Relaxed surfaces of PrCrO3 (Pnma)

Miller indices refer to the conventional cell with roughly a = 5.5 Å, b = 7.8 Å, c = 5.5 Å. A slab's termination, or an adsorbate's site, needn't be the most stable one. Unless it was free, the lattice is the bulk crystal's, which may come from another functional.

A (101) slab (12 Cr, 36 O and 12 Pr atoms), relaxed in r2SCAN+rVV10:
60
Lattice="7.7156 0 0 0 7.7282 0 0 0 27.1523" pbc="T T F"
O 0.421 7.621 7.75
O 3.436 7.621 7.75
Pr 1.929 1.616 8.056
Pr 1.929 5.995 8.149
O 1.929 3.781 9.062
O 3.87 1.951 9.573
O 7.703 1.951 9.573
O 5.786 7.581 9.742
Cr 3.915 7.718 9.659
Cr 7.658 7.718 9.659
Cr 0.008 3.82 9.845
Cr 3.849 3.82 9.845
O 1.929 0.091 9.939
O 0.227 5.755 9.931
O 3.63 5.755 9.931
O 5.786 3.933 10.115
Pr 5.787 1.851 11.397
Pr 5.787 5.923 11.482
O 4.023 0.2 11.653
O 7.55 0.201 11.653
O 0.444 3.668 11.654
O 3.413 3.668 11.654
Pr 1.929 1.709 11.803
Pr 1.929 5.698 11.8
O 5.787 3.438 13.26
O 4.188 5.772 13.337
O 7.385 5.772 13.336
O 1.929 7.449 13.39
Cr 0 3.844 13.576
Cr 3.858 3.844 13.576
Cr 0 7.709 13.576
Cr 3.858 7.709 13.576
O 5.787 0.24 13.762
O 0.33 1.917 13.816
O 3.527 1.917 13.816
O 1.929 4.251 13.892
Pr 5.787 5.98 15.349
Pr 5.787 1.991 15.352
O 4.302 4.021 15.499
O 7.272 4.021 15.499
O 0.166 7.488 15.499
O 3.692 7.488 15.499
Pr 1.929 1.766 15.67
Pr 1.929 5.838 15.755
O 1.929 3.755 17.037
O 4.086 1.933 17.221
O 7.488 1.934 17.221
O 5.787 7.597 17.213
Cr 3.867 3.868 17.307
Cr 7.707 3.869 17.307
O 1.929 0.108 17.411
Cr 0.058 7.7 17.493
Cr 3.801 7.7 17.493
O 0.013 5.738 17.58
O 3.846 5.738 17.579
O 5.787 3.908 18.09
Pr 5.787 1.693 19.003
Pr 5.787 6.072 19.096
O 4.279 0.068 19.402
O 7.295 0.068 19.402

A (101) slab (20 Cr, 60 O and 20 Pr atoms), relaxed in r2SCAN+rVV10 with the first 36 atoms held:
100
Lattice="7.7156 0 0 0 7.7282 0 0 0 34.8805" pbc="T T F"
O 0.304 1.912 13.828
O 3.554 1.912 13.828
O 1.929 4.174 13.813
O 5.787 0.216 13.906
Pr 5.787 5.879 15.341
Pr 5.787 2.075 15.401
O 4.162 4.092 15.508
O 7.411 4.092 15.508
O 0.304 7.451 15.508
O 3.554 7.451 15.508
Pr 1.929 1.74 15.615
Pr 1.929 5.664 15.676
O 1.929 3.599 17.11
O 4.162 1.903 17.188
O 7.411 1.903 17.188
O 5.787 7.37 17.204
Cr 0 3.835 17.44
Cr 3.858 3.835 17.44
Cr 0 7.699 17.44
Cr 3.858 7.699 17.44
O 1.929 0.3 17.677
O 0.304 5.766 17.693
O 3.554 5.766 17.693
O 5.787 4.071 17.77
Pr 5.787 2.005 19.205
Pr 5.787 5.929 19.265
O 4.162 0.218 19.372
O 7.411 0.218 19.372
O 0.304 3.577 19.372
O 3.554 3.577 19.372
Pr 1.929 1.79 19.54
Pr 1.929 5.594 19.479
O 1.929 7.453 20.975
O 5.787 3.496 21.068
O 4.162 5.757 21.052
O 7.411 5.757 21.052
O 0.422 7.627 7.758
O 3.435 7.627 7.758
Pr 1.929 1.624 8.061
Pr 1.929 6.004 8.147
O 1.929 3.791 9.061
O 3.871 1.955 9.566
O 7.701 1.955 9.565
Cr 3.921 -0.001 9.666
Cr 7.652 -0.001 9.665
O 5.786 7.59 9.724
Cr 0.003 3.826 9.831
Cr 3.854 3.826 9.832
O 0.225 5.762 9.932
O 3.632 5.762 9.932
O 1.929 0.097 9.958
O 5.786 3.946 10.1
Pr 5.787 1.885 11.406
Pr 5.787 5.939 11.477
O 0.417 3.65 11.638
O 3.44 3.65 11.639
O 4.073 0.214 11.671
O 7.5 0.215 11.671
Pr 1.929 1.716 11.803
Pr 1.929 5.688 11.776
O 5.787 3.474 13.3
O 4.166 5.771 13.32
O 7.407 5.771 13.32
O 1.929 7.47 13.318
Cr 3.86 3.843 13.574
Cr 7.713 3.843 13.574
Cr 3.863 7.704 13.595
Cr 7.711 7.704 13.595
Cr 0.002 3.827 21.306
Cr 3.855 3.827 21.306
Cr 0.005 7.694 21.286
Cr 3.853 7.694 21.286
O 5.787 0.199 21.563
O 0.308 1.898 21.56
O 3.55 1.898 21.56
O 1.929 4.196 21.58
Pr 5.787 1.981 23.104
Pr 5.787 5.954 23.077
O 4.276 4.019 23.242
O 7.298 4.019 23.242
O 0.215 7.455 23.21
O 3.643 7.455 23.21
Pr 1.929 1.731 23.404
Pr 1.929 5.784 23.474
O 1.929 3.723 24.781
O 4.084 1.907 24.949
O 7.491 1.907 24.949
O 5.787 7.572 24.922
Cr 3.861 3.843 25.049
Cr 7.713 3.843 25.049
O 1.929 0.079 25.157
Cr 0.064 7.67 25.215
Cr 3.795 7.67 25.215
O 0.014 5.714 25.316
O 3.845 5.714 25.315
O 5.787 3.879 25.819
Pr 5.787 1.665 26.733
Pr 5.787 6.045 26.819
O 4.28 0.042 27.123
O 7.294 0.042 27.123
